Relaxed structures: PbV2O6

In PbV2O6, every V atom was replaced by P, Nb, Sb or Ta. Each began in the structure of PbV2O6, and the atoms and the lattice relaxed within its symmetry.

PbV2O6 (C2/m), relaxed in LDA+U (VASP) (doubtful: it relaxed to a cell whose proportions differ from the given one's by over 8%):
{"group": "C2/m", "cell": {"a": 9.771, "b": 3.673, "c": 7.33, "beta": 103.67}, "sites": [["O", "4i", 0.0649, 0, 0.6998], ["O", "4i", 0.1582, 0.5, 0.1305], ["O", "4i", 0.2447, 0.5, 0.5985], ["Pb", "2a", 0, 0, 0], ["V", "4i", 0.2232, 0, 0.657]]}

PbV2O6 (C2/m), relaxed in vdW-DF2 (VASP):
{"group": "C2/m", "cell": {"a": 10.564, "b": 3.759, "c": 7.564, "beta": 102.64}, "sites": [["O", "4i", 0.0832, 0, 0.7073], ["O", "4i", 0.155, 0.5, 0.1383], ["O", "4i", 0.2498, 0, 0.4013], ["Pb", "2a", 0, 0, 0], ["V", "4i", 0.2302, 0, 0.6602]]}

PbV2O6 (C2/m), relaxed in HSEsol (our DFT code):
{"group": "C2/m", "cell": {"a": 10.677, "b": 3.652, "c": 7.297, "beta": 101.92}, "sites": [["O", "4i", 0.1053, 0, 0.7256], ["O", "4i", 0.1425, 0.5, 0.1455], ["O", "4i", 0.2426, 0, 0.3992], ["Pb", "2a", 0, 0, 0], ["V", "4i", 0.2405, 0, 0.664]]}

PbV2O6 (C2/m), relaxed in PBEsol+U (SIESTA) (doubtful: it relaxed to a cell whose proportions differ from the given one's by over 8%):
{"group": "C2/m", "cell": {"a": 9.938, "b": 3.686, "c": 7.391, "beta": 102.67}, "sites": [["O", "4i", 0.0704, 0, 0.6965], ["O", "4i", 0.1613, 0.5, 0.1294], ["O", "4i", 0.2474, 0, 0.3981], ["Pb", "2a", 0, 0, 0], ["V", "4i", 0.2269, 0, 0.6591]]}

PbP2O6 (C2/m), unstable to distortion according to a learned potential, relaxed in LDA+U (VASP):
{"group": "C2/m", "cell": {"a": 10.935, "b": 3.743, "c": 6.339, "beta": 102.5}, "sites": [["O", "4i", 0.1178, 0, 0.7177], ["O", "4i", 0.1369, 0.5, 0.1718], ["O", "4i", 0.25, 0, 0.408], ["P", "4i", 0.2419, 0, 0.6605], ["Pb", "2a", 0, 0, 0]]}

PbP2O6 (C2/m), unstable to distortion according to a learned potential, relaxed in r2SCAN (our DFT code):
{"group": "C2/m", "cell": {"a": 11.197, "b": 3.923, "c": 6.285, "beta": 102.98}, "sites": [["O", "4i", 0.1303, 0.5, 0.1807], ["O", "4i", 0.1305, 0, 0.7298], ["O", "4i", 0.2465, 0, 0.4066], ["P", "4i", 0.2477, 0, 0.6601], ["Pb", "2a", 0, 0, 0]]}

PbP2O6 (C2/m), unstable to distortion according to a learned potential, relaxed in HSEsol (our DFT code):
{"group": "C2/m", "cell": {"a": 11.25, "b": 3.762, "c": 6.339, "beta": 101.17}, "sites": [["O", "4i", 0.1277, 0.5, 0.1926], ["O", "4i", 0.1368, 0, 0.7426], ["O", "4i", 0.2463, 0, 0.4077], ["P", "4i", 0.2495, 0.5, 0.3386], ["Pb", "2a", 0, 0, 0]]}

PbP2O6 (C2/m), unstable to distortion according to a learned potential, relaxed in HSE06 (our DFT code):
{"group": "C2/m", "cell": {"a": 11.303, "b": 3.852, "c": 6.356, "beta": 101.5}, "sites": [["O", "4i", 0.1267, 0.5, 0.194], ["O", "4i", 0.1387, 0, 0.7429], ["O", "4i", 0.2456, 0, 0.408], ["P", "4i", 0.2486, 0.5, 0.3396], ["Pb", "2a", 0, 0, 0]]}

PbP2O6 (C2/m), unstable to distortion according to a learned potential, relaxed in PBEsol+U (SIESTA):
{"group": "C2/m", "cell": {"a": 10.974, "b": 3.901, "c": 6.262, "beta": 104.24}, "sites": [["O", "4i", 0.1098, 0, 0.6995], ["O", "4i", 0.1405, 0.5, 0.1587], ["O", "4i", 0.2492, 0.5, 0.5958], ["P", "4i", 0.2381, 0, 0.6583], ["Pb", "2a", 0, 0, 0]]}

PbNb2O6 (C2/m), relaxed in PBEsol (our DFT code):
{"group": "C2/m", "cell": {"a": 9.993, "b": 3.848, "c": 7.541, "beta": 114.22}, "sites": [["Nb", "4i", 0.1762, 0, 0.6186], ["O", "4i", 0.0128, 0, 0.6749], ["O", "4i", 0.1767, 0.5, 0.1388], ["O", "4i", 0.1997, 0.5, 0.5641], ["Pb", "2a", 0, 0, 0]]}

PbNb2O6 (C2/m), relaxed in LDA+U (VASP):
{"group": "C2/m", "cell": {"a": 9.977, "b": 3.849, "c": 7.452, "beta": 114.66}, "sites": [["Nb", "4i", 0.1771, 0, 0.6214], ["O", "4i", 0.0111, 0, 0.6766], ["O", "4i", 0.1733, 0.5, 0.1292], ["O", "4i", 0.2021, 0.5, 0.5664], ["Pb", "2a", 0, 0, 0]]}

PbNb2O6 (C2/m), relaxed in vdW-DF2 (VASP):
{"group": "C2/m", "cell": {"a": 10.272, "b": 3.922, "c": 7.748, "beta": 113.49}, "sites": [["Nb", "4i", 0.1763, 0, 0.6212], ["O", "4i", 0.0146, 0, 0.6756], ["O", "4i", 0.1796, 0.5, 0.1414], ["O", "4i", 0.1977, 0.5, 0.5629], ["Pb", "2a", 0, 0, 0]]}

PbNb2O6 (C2/m), relaxed in HSEsol (our DFT code):
{"group": "C2/m", "cell": {"a": 9.919, "b": 3.832, "c": 7.51, "beta": 114.16}, "sites": [["Nb", "4i", 0.1763, 0, 0.618], ["O", "4i", 0.013, 0, 0.6738], ["O", "4i", 0.1775, 0.5, 0.1414], ["O", "4i", 0.2, 0.5, 0.5639], ["Pb", "2a", 0, 0, 0]]}

PbNb2O6 (C2/m), relaxed in PBEsol+U (SIESTA):
{"group": "C2/m", "cell": {"a": 9.957, "b": 3.854, "c": 7.539, "beta": 114.03}, "sites": [["Nb", "4i", 0.1762, 0, 0.6198], ["O", "4i", 0.01, 0, 0.6732], ["O", "4i", 0.1784, 0.5, 0.1347], ["O", "4i", 0.2004, 0.5, 0.5652], ["Pb", "2a", 0, 0, 0]]}

PbSb2O6 (C2/m), relaxed in LDA+U (VASP):
{"group": "C2/m", "cell": {"a": 10.054, "b": 3.949, "c": 7.566, "beta": 117.62}, "sites": [["O", "4i", 0.0061, 0, 0.6701], ["O", "4i", 0.1682, 0.5, 0.1375], ["O", "4i", 0.2013, 0.5, 0.5554], ["Pb", "2a", 0, 0, 0], ["Sb", "4i", 0.1734, 0, 0.6012]]}

PbSb2O6 (C2/m), relaxed in vdW-DF2 (VASP):
{"group": "C2/m", "cell": {"a": 10.421, "b": 4.083, "c": 7.853, "beta": 117.46}, "sites": [["O", "4i", 0.0065, 0, 0.668], ["O", "4i", 0.1729, 0.5, 0.1411], ["O", "4i", 0.201, 0.5, 0.5543], ["Pb", "2a", 0, 0, 0], ["Sb", "4i", 0.1727, 0, 0.6007]]}

PbSb2O6 (C2/m), relaxed in r2SCAN (our DFT code):
{"group": "C2/m", "cell": {"a": 10.077, "b": 3.972, "c": 7.713, "beta": 117.36}, "sites": [["O", "4i", 0.0063, 0, 0.6663], ["O", "4i", 0.1724, 0.5, 0.1472], ["O", "4i", 0.1998, 0.5, 0.5533], ["Pb", "2a", 0, 0, 0], ["Sb", "4i", 0.1725, 0, 0.5976]]}

PbSb2O6 (C2/m), relaxed in HSEsol (our DFT code):
{"group": "C2/m", "cell": {"a": 9.993, "b": 3.935, "c": 7.671, "beta": 117.41}, "sites": [["O", "4i", 0.0064, 0, 0.6656], ["O", "4i", 0.1716, 0.5, 0.1492], ["O", "4i", 0.1997, 0.5, 0.5528], ["Pb", "2a", 0, 0, 0], ["Sb", "4i", 0.1723, 0, 0.5967]]}

PbSb2O6 (C2/m), relaxed in HSE06 (our DFT code):
{"group": "C2/m", "cell": {"a": 10.074, "b": 3.964, "c": 7.764, "beta": 117.56}, "sites": [["O", "4i", 0.0071, 0, 0.6648], ["O", "4i", 0.1722, 0.5, 0.1518], ["O", "4i", 0.1999, 0.5, 0.5523], ["Pb", "2a", 0, 0, 0], ["Sb", "4i", 0.172, 0, 0.5954]]}

PbSb2O6 (C2/m), relaxed in PBEsol+U (SIESTA):
{"group": "C2/m", "cell": {"a": 10.214, "b": 4.063, "c": 7.674, "beta": 118.29}, "sites": [["O", "4i", 0.007, 0, 0.6719], ["O", "4i", 0.1675, 0.5, 0.1305], ["O", "4i", 0.2036, 0.5, 0.5576], ["Pb", "2a", 0, 0, 0], ["Sb", "4i", 0.1751, 0, 0.6039]]}

PbTa2O6 (C2/m), relaxed in PBEsol (our DFT code):
{"group": "C2/m", "cell": {"a": 10.007, "b": 3.85, "c": 7.58, "beta": 114.59}, "sites": [["O", "4i", 0.0112, 0, 0.6728], ["O", "4i", 0.1771, 0.5, 0.1408], ["O", "4i", 0.1994, 0.5, 0.5623], ["Pb", "2a", 0, 0, 0], ["Ta", "4i", 0.175, 0, 0.6147]]}

PbTa2O6 (C2/m), relaxed in LDA+U (VASP):
{"group": "C2/m", "cell": {"a": 9.93, "b": 3.827, "c": 7.47, "beta": 114.7}, "sites": [["O", "4i", 0.0096, 0, 0.6736], ["O", "4i", 0.1755, 0.5, 0.1351], ["O", "4i", 0.2002, 0.5, 0.5634], ["Pb", "2a", 0, 0, 0], ["Ta", "4i", 0.1754, 0, 0.6162]]}

PbTa2O6 (C2/m), relaxed in vdW-DF2 (VASP):
{"group": "C2/m", "cell": {"a": 10.293, "b": 3.929, "c": 7.774, "beta": 113.97}, "sites": [["O", "4i", 0.0122, 0, 0.6731], ["O", "4i", 0.1799, 0.5, 0.1425], ["O", "4i", 0.198, 0.5, 0.5615], ["Pb", "2a", 0, 0, 0], ["Ta", "4i", 0.175, 0, 0.6171]]}

PbTa2O6 (C2/m), relaxed in HSEsol (our DFT code):
{"group": "C2/m", "cell": {"a": 9.944, "b": 3.837, "c": 7.552, "beta": 114.57}, "sites": [["O", "4i", 0.011, 0, 0.6717], ["O", "4i", 0.1774, 0.5, 0.1428], ["O", "4i", 0.1997, 0.5, 0.562], ["Pb", "2a", 0, 0, 0], ["Ta", "4i", 0.175, 0, 0.6141]]}

PbTa2O6 (C2/m), relaxed in HSE06 (our DFT code):
{"group": "C2/m", "cell": {"a": 10.034, "b": 3.859, "c": 7.637, "beta": 114.56}, "sites": [["O", "4i", 0.0124, 0, 0.6715], ["O", "4i", 0.1781, 0.5, 0.1457], ["O", "4i", 0.1994, 0.5, 0.5615], ["Pb", "2a", 0, 0, 0], ["Ta", "4i", 0.1749, 0, 0.6135]]}

PbTa2O6 (C2/m), relaxed in PBEsol+U (SIESTA):
{"group": "C2/m", "cell": {"a": 9.956, "b": 3.847, "c": 7.557, "beta": 114.27}, "sites": [["O", "4i", 0.009, 0, 0.6717], ["O", "4i", 0.1792, 0.5, 0.1371], ["O", "4i", 0.1997, 0.5, 0.5633], ["Pb", "2a", 0, 0, 0], ["Ta", "4i", 0.1752, 0, 0.6166]]}

PbSb2O6 (C2/m), held on the lattice of PbV2O6, relaxed in PBEsol (our DFT code) (doubtful):
{"group": "C2/m", "cell": {"a": 10.691, "b": 3.66, "c": 7.363, "beta": 101.76}, "sites": [["O", "4i", 0.0512, 0, 0.6967], ["O", "4i", 0.1563, 0.5, 0.098], ["O", "4i", 0.2336, 0, 0.3962], ["Pb", "2a", 0, 0, 0], ["Sb", "4i", 0.2202, 0, 0.6821]]}

PbSb2O6 (C2/m), held on the lattice of PbV2O6, relaxed in HSEsol (our DFT code):
{"group": "C2/m", "cell": {"a": 10.754, "b": 3.651, "c": 7.3, "beta": 101.66}, "sites": [["O", "4i", 0.0554, 0, 0.6981], ["O", "4i", 0.1548, 0.5, 0.1084], ["O", "4i", 0.2429, 0, 0.401], ["Pb", "2a", 0, 0, 0], ["Sb", "4i", 0.2202, 0, 0.6783]]}

PbSb2O6 (C2/m), held on the lattice of PbV2O6, relaxed in HSE06 (our DFT code):
{"group": "C2/m", "cell": {"a": 11.172, "b": 3.681, "c": 7.359, "beta": 100.6}, "sites": [["O", "4i", 0.0675, 0, 0.7057], ["O", "4i", 0.1503, 0.5, 0.1135], ["O", "4i", 0.2408, 0, 0.4005], ["Pb", "2a", 0, 0, 0], ["Sb", "4i", 0.2261, 0, 0.6815]]}
